Relaxed structures: I-42d AgAlS2(101) on Fd-3m Si(110)

2 cells of AgAlS2(101) on 3 of Si(110), with [010] along [001]; the film is strained by −2.0% and −4.8% in the plane and +4.0% along its normal. The learned potential PET-MAD placed the film on the substrate, for up to three pairs of terminations. DFT then relaxed up to 6 Å on each side of the interface, with the rest of the substrate held and the rest of the film rigid, and the same atoms of each slab alone.

The interface (16 Ag, 16 Al, 6 H, 32 S and 72 Si atoms), relaxed in r2SCAN+rVV10:
142
Lattice="0 5.431 0 -11.5209 0 0 0 0 57.6" pbc="T T F"
H -11.513 2.223 7.047
H -7.673 2.223 7.047
H -3.832 2.223 7.047
H -9.589 4.58 7.047
H -5.749 4.58 7.047
H -1.909 4.58 7.047
Si -9.593 0.02 8.263
Si -5.753 0.02 8.263
Si -1.913 0.02 8.263
Si -11.513 1.355 8.264
Si -7.672 1.355 8.264
Si -3.832 1.355 8.264
Si -11.515 2.723 10.163
Si -7.675 2.723 10.163
Si -3.834 2.723 10.163
Si -9.594 4.077 10.162
Si -5.754 4.077 10.162
Si -1.914 4.077 10.162
Si -9.599 0.004 12.077
Si -5.758 0.004 12.077
Si -1.918 0.004 12.077
Si -11.517 1.359 12.076
Si -7.677 1.359 12.076
Si -3.836 1.359 12.076
Si -7.681 2.716 13.99
Si -3.84 2.716 13.99
Si 0 2.716 13.99
Si -9.601 4.073 13.99
Si -5.76 4.073 13.99
Si -1.92 4.073 13.99
Si -9.601 0 15.911
Si -5.76 0 15.911
Si -1.92 0 15.911
Si -7.681 1.358 15.911
Si -3.84 1.358 15.911
Si 0 1.358 15.911
Si -7.681 2.716 17.831
Si -3.84 2.716 17.831
Si 0 2.716 17.831
Si -9.601 4.073 17.831
Si -5.76 4.073 17.831
Si -1.92 4.073 17.831
Si -9.601 0 19.751
Si -5.76 0 19.751
Si -1.92 0 19.751
Si -7.681 1.358 19.751
Si -3.84 1.358 19.751
Si 0 1.358 19.751
Si -7.681 2.716 21.671
Si -3.84 2.716 21.671
Si 0 2.716 21.671
Si -9.601 4.073 21.671
Si -5.76 4.073 21.671
Si -1.92 4.073 21.671
Si -9.601 0 23.591
Si -5.76 0 23.591
Si -1.92 0 23.591
Si -7.681 1.358 23.591
Si -3.84 1.358 23.591
Si 0 1.358 23.591
Si -7.697 2.723 25.504
Si -3.839 2.713 25.532
Si 0.001 2.709 25.525
Si -9.614 4.076 25.538
Si -5.749 4.066 25.506
Si -1.932 4.072 25.488
Si -5.736 0.044 27.386
Si -1.955 0.028 27.382
Si -7.697 1.279 27.363
Si -0.015 1.335 27.438
Si -3.84 1.451 27.531
Si -9.629 5.37 27.525
Si -7.574 2.641 29.227
Si -1.83 4.119 29.264
Si -5.849 4.213 29.346
Si -9.62 3.805 29.37
Si -0.117 2.531 29.463
Si -3.848 2.954 29.457
Ag -1.304 0.584 30.832
Ag -6.358 0.846 30.781
S -3.825 1.7 31.279
S -9.559 4.419 31.528
Ag -6.935 3.635 31.632
Ag -11.401 2.636 31.959
S -1.761 4.314 32.877
S -7.437 1.493 33.072
Al -3.521 2.944 33.182
Al -9.264 0.263 33.356
S -5.328 4.171 33.765
S -11.046 1.396 34.081
Al -1.346 0.197 34.642
Al -6.988 2.968 34.689
S -3.048 1.621 34.963
S -8.748 4.299 35.038
Ag -4.875 0.093 35.912
Ag -10.586 2.922 36.041
S -6.692 1.815 36.574
S -0.931 4.531 36.574
Ag -8.508 0.158 37.168
Ag -2.747 2.874 37.168
S -10.354 1.587 38.13
S -4.594 4.302 38.13
Al -0.541 0.205 38.495
Al -6.302 2.921 38.495
S -2.308 1.398 39.166
S -8.068 4.114 39.166
Al -4.069 0.206 39.849
Al -9.83 2.921 39.849
S -5.773 1.592 40.22
S -0.012 4.307 40.22
Ag -7.606 0.138 41.172
Ag -1.845 2.854 41.172
S -9.407 1.815 41.764
S -3.647 4.531 41.764
Ag -11.223 0.158 42.359
Ag -5.463 2.874 42.359
S -1.549 1.587 43.32
S -7.309 4.302 43.32
Al -3.257 0.205 43.686
Al -9.017 2.921 43.686
S -5.023 1.398 44.356
S -10.784 4.114 44.356
Al -6.785 0.206 45.04
Al -1.024 2.921 45.04
S -8.488 1.592 45.41
S -2.728 4.307 45.41
Ag -10.385 0.206 46.363
Ag -4.625 2.921 46.363
S -0.677 1.84 46.977
S -6.438 4.555 46.977
Ag -8.068 2.679 47.613
Ag -2.307 5.394 47.613
S -4.21 1.479 48.373
S -9.97 4.195 48.373
Al -6.012 0.206 48.944
Al -0.252 2.922 48.944
Al -9.604 0.582 49.541
Al -3.843 3.297 49.541
S -7.636 1.488 49.774
S -1.875 4.204 49.774
S -11.24 1.521 50.561
S -5.479 4.237 50.561

The strained slab of I-42d AgAlS2(101) alone (16 Ag, 16 Al and 32 S atoms), relaxed in r2SCAN+rVV10:
64
Lattice="0 5.431 0 -11.5209 0 0 0 0 33.6" pbc="T T F"
S -3.995 2.264 7.077
S -9.755 4.98 7.078
Ag -2.506 0.498 7.534
Ag -8.268 3.213 7.534
Ag -5.26 0.451 8.211
Ag -11.021 3.167 8.21
S -7.448 1.511 8.955
S -1.688 4.226 8.956
Al -9.296 0.202 9.15
Al -3.536 2.918 9.15
S -11.013 1.416 9.969
S -5.253 4.132 9.969
Al -1.288 0.244 10.633
Al -7.049 2.96 10.633
S -3.001 1.629 10.948
S -8.762 4.344 10.948
Ag -4.811 0.194 11.98
Ag -10.572 2.91 11.98
S -6.689 1.822 12.538
S -0.928 4.537 12.538
Ag -8.505 0.165 13.132
Ag -2.744 2.88 13.132
S -10.351 1.593 14.094
S -4.59 4.309 14.094
Al -0.538 0.212 14.46
Al -6.298 2.928 14.46
S -2.304 1.405 15.13
S -8.065 4.12 15.13
Al -4.066 0.212 15.814
Al -9.826 2.928 15.814
S -5.769 1.598 16.184
S -0.009 4.314 16.184
Ag -7.603 0.145 17.136
Ag -1.842 2.86 17.136
S -9.404 1.822 17.728
S -3.644 4.537 17.728
Ag -11.22 0.165 18.323
Ag -5.46 2.88 18.323
S -1.546 1.593 19.285
S -7.306 4.309 19.285
Al -3.253 0.212 19.651
Al -9.014 2.928 19.651
S -5.02 1.405 20.321
S -10.78 4.12 20.321
Al -6.781 0.212 21.004
Al -1.021 2.928 21.004
S -8.485 1.598 21.374
S -2.724 4.314 21.374
Ag -10.382 0.212 22.327
Ag -4.621 2.928 22.327
S -0.674 1.846 22.942
S -6.434 4.562 22.942
Ag -8.065 2.685 23.577
Ag -2.304 5.4 23.577
S -4.207 1.486 24.337
S -9.967 4.201 24.337
Al -6.009 0.213 24.909
Al -0.248 2.928 24.909
Al -9.601 0.588 25.506
Al -3.84 3.304 25.506
S -7.633 1.495 25.738
S -1.872 4.21 25.738
S -11.236 1.528 26.526
S -5.476 4.243 26.526

The interface (16 Ag, 16 Al, 6 H, 32 S and 72 Si atoms), relaxed in r2SCAN+rVV10:
142
Lattice="0 5.431 0 -11.5209 0 0 0 0 57.6" pbc="T T F"
H -11.513 2.223 7.082
H -7.673 2.223 7.082
H -3.832 2.223 7.082
H -9.589 4.58 7.082
H -5.749 4.58 7.082
H -1.909 4.58 7.082
Si -9.593 0.02 8.297
Si -5.753 0.02 8.297
Si -1.913 0.02 8.297
Si -11.513 1.355 8.298
Si -7.672 1.355 8.298
Si -3.832 1.355 8.298
Si -11.515 2.723 10.198
Si -7.675 2.723 10.198
Si -3.834 2.723 10.198
Si -9.594 4.077 10.196
Si -5.754 4.077 10.196
Si -1.914 4.077 10.196
Si -9.599 0.004 12.112
Si -5.758 0.004 12.112
Si -1.918 0.004 12.112
Si -11.517 1.359 12.11
Si -7.677 1.359 12.11
Si -3.836 1.359 12.11
Si -7.681 2.716 14.025
Si -3.84 2.716 14.025
Si 0 2.716 14.025
Si -9.601 4.073 14.025
Si -5.76 4.073 14.025
Si -1.92 4.073 14.025
Si -9.601 0 15.945
Si -5.76 0 15.945
Si -1.92 0 15.945
Si -7.681 1.358 15.945
Si -3.84 1.358 15.945
Si 0 1.358 15.945
Si -7.681 2.716 17.865
Si -3.84 2.716 17.865
Si 0 2.716 17.865
Si -9.601 4.073 17.865
Si -5.76 4.073 17.865
Si -1.92 4.073 17.865
Si -9.601 0 19.785
Si -5.76 0 19.785
Si -1.92 0 19.785
Si -7.681 1.358 19.785
Si -3.84 1.358 19.785
Si 0 1.358 19.785
Si -7.681 2.716 21.706
Si -3.84 2.716 21.706
Si 0 2.716 21.706
Si -9.601 4.073 21.706
Si -5.76 4.073 21.706
Si -1.92 4.073 21.706
Si -9.601 0 23.626
Si -5.76 0 23.626
Si -1.92 0 23.626
Si -7.681 1.358 23.626
Si -3.84 1.358 23.626
Si 0 1.358 23.626
Si -7.676 2.724 25.532
Si -5.758 4.077 25.544
Si -1.927 4.078 25.535
Si -3.843 2.72 25.555
Si 0 2.716 25.567
Si -9.594 4.079 25.569
Si -1.964 0.015 27.439
Si -9.572 0.023 27.497
Si -0.02 1.31 27.467
Si -7.651 1.375 27.46
Si -3.861 1.395 27.507
Si -5.757 5.429 27.463
Si -7.61 2.794 29.302
Si -9.611 3.942 29.285
Si -1.867 4.091 29.292
Si -0.044 2.634 29.37
Si -3.828 2.853 29.367
Si -5.754 4.202 29.459
S -3.758 1.613 31.248
S -9.998 4.723 31.324
Al -5.629 0.239 31.438
Al -11.487 3.007 31.765
S -7.375 1.649 31.914
S -1.713 4.332 32.295
Al -9.038 0.557 32.948
Al -3.434 3.136 32.979
S -5.168 4.511 33.32
S -10.767 1.851 33.531
Ag -6.959 2.847 34.094
Ag -1.161 0.356 34.227
S -8.574 4.797 34.805
S -3.014 2.016 34.882
Ag -4.886 0.407 35.428
Ag -10.468 3.338 35.547
S -6.706 1.869 36.402
S -0.933 4.569 36.42
Al -8.402 0.47 36.777
Al -2.642 3.185 36.777
S -10.169 1.663 37.448
S -4.408 4.378 37.448
Al -0.409 0.47 38.131
Al -6.17 3.186 38.131
S -2.113 1.856 38.501
S -7.873 4.572 38.501
Ag -3.946 0.402 39.454
Ag -9.706 3.118 39.454
S -5.747 2.08 40.046
S -11.508 4.795 40.046
Ag -7.563 0.422 40.64
Ag -1.803 3.138 40.64
S -9.41 1.851 41.602
S -3.649 4.566 41.602
Al -11.118 0.47 41.968
Al -5.357 3.185 41.968
S -1.363 1.663 42.638
S -7.124 4.378 42.638
Al -3.125 0.47 43.322
Al -8.885 3.186 43.322
S -4.828 1.856 43.692
S -10.589 4.572 43.692
Ag -6.661 0.402 44.645
Ag -0.901 3.118 44.645
S -8.463 2.08 45.237
S -2.702 4.795 45.237
Ag -10.331 0.451 45.802
Ag -4.57 3.166 45.802
S -0.625 1.883 46.821
S -6.385 4.599 46.821
Al -2.344 0.502 47.14
Al -8.104 3.218 47.14
S -4.137 1.678 47.809
S -9.898 4.394 47.809
Al -5.853 0.454 48.626
Al -0.092 3.17 48.626
S -7.706 1.759 48.809
S -1.945 4.474 48.809
Ag -9.912 0.74 49.54
Ag -4.151 3.455 49.54
Ag -1.154 0.785 50.2
Ag -6.915 3.5 50.2
S -11.173 2.522 50.705
S -5.413 5.237 50.705

The strained slab of I-42d AgAlS2(101) alone (16 Ag, 16 Al and 32 S atoms), relaxed in r2SCAN+rVV10:
64
Lattice="0 5.431 0 -11.5209 0 0 0 0 33.6" pbc="T T F"
S -3.89 1.861 7.067
S -9.65 4.577 7.067
S -7.501 1.836 7.863
S -1.74 4.552 7.863
Al -5.536 0.907 8.058
Al -11.297 3.623 8.058
Al -9.127 0.55 8.688
Al -3.366 3.265 8.688
S -10.945 1.812 9.241
S -5.185 4.527 9.241
Ag -1.337 0.287 10.045
Ag -7.098 3.003 10.044
S -2.942 2.199 10.657
S -8.703 4.914 10.657
Ag -4.754 0.543 11.237
Ag -10.514 3.258 11.237
S -6.645 1.921 12.249
S -0.884 4.637 12.249
Al -8.38 0.566 12.599
Al -2.62 3.281 12.599
S -10.147 1.758 13.269
S -4.386 4.474 13.269
Al -0.387 0.566 13.953
Al -6.148 3.282 13.953
S -2.091 1.952 14.323
S -7.851 4.667 14.323
Ag -3.924 0.498 15.275
Ag -9.684 3.214 15.275
S -5.726 2.176 15.867
S -11.486 4.891 15.867
Ag -7.541 0.518 16.462
Ag -1.781 3.234 16.462
S -9.388 1.947 17.423
S -3.627 4.662 17.423
Al -11.096 0.566 17.79
Al -5.335 3.281 17.79
S -1.341 1.758 18.46
S -7.102 4.474 18.46
Al -3.103 0.566 19.143
Al -8.863 3.282 19.143
S -4.806 1.952 19.513
S -10.567 4.667 19.513
Ag -6.639 0.498 20.466
Ag -0.879 3.214 20.466
S -8.441 2.176 21.058
S -2.68 4.891 21.058
Ag -10.309 0.546 21.624
Ag -4.548 3.262 21.624
S -0.603 1.979 22.643
S -6.363 4.694 22.643
Al -2.322 0.598 22.961
Al -8.082 3.313 22.961
S -4.115 1.774 23.63
S -9.876 4.49 23.63
Al -5.831 0.55 24.447
Al -0.07 3.266 24.447
S -7.684 1.855 24.63
S -1.923 4.57 24.63
Ag -9.89 0.836 25.362
Ag -4.13 3.551 25.362
Ag -1.132 0.88 26.021
Ag -6.893 3.596 26.021
S -11.151 2.618 26.526
S -5.391 5.333 26.526
